Relaxed surfaces of Ga5As5Si2 (P-421c)

Miller indices refer to the conventional cell with roughly a = 7.6 Å, c = 9.5 Å. A slab's termination, or an adsorbate's site, needn't be the most stable one. Unless it was free, the lattice is the bulk crystal's, which may come from another functional.

A (001) slab (20 As, 20 Ga and 8 Si atoms), relaxed in r2SCAN:
48
Lattice="7.6152 0 0 0 7.6152 0 0 0 31.1184" pbc="T T F"
As 7.148 1.97 6.78
As 0.468 5.645 6.78
Ga 4.889 1.875 7.491
Ga 2.726 5.74 7.491
Ga 0 0 8.244
Si 0 3.808 8.246
As 3.808 3.808 8.426
Si 3.808 0 8.488
Ga 1.817 3.119 9.65
Ga 5.799 4.496 9.65
As 1.905 0.621 9.776
As 5.71 6.994 9.776
As 5.76 3.184 11.76
As 1.855 4.431 11.76
Ga 5.682 0.678 11.889
Ga 1.933 6.938 11.889
Si 0 3.808 13.118
As 0 0 13.177
Si 3.808 0 13.208
Ga 3.808 3.808 13.154
Ga 0.681 1.943 14.448
Ga 6.934 5.672 14.448
As 3.189 1.863 14.559
As 4.426 5.752 14.559
As 6.996 1.944 16.56
As 0.619 5.671 16.56
Ga 4.489 1.865 16.671
Ga 3.126 5.751 16.671
Si 0 3.808 17.91
As 3.808 3.808 17.942
Ga 0 0 17.965
Si 3.808 0 18.001
Ga 1.874 3.13 19.229
Ga 5.741 4.485 19.229
As 1.952 0.623 19.359
As 5.663 6.992 19.359
As 5.712 3.187 21.343
As 1.903 4.429 21.343
Ga 5.624 0.689 21.468
Ga 1.991 6.926 21.468
Si 0 3.808 22.63
As 0 0 22.693
Si 3.808 0 22.873
Ga 3.808 3.808 22.875
Ga 1.081 1.933 23.628
Ga 6.534 5.682 23.628
As 3.34 1.837 24.339
As 4.275 5.778 24.339
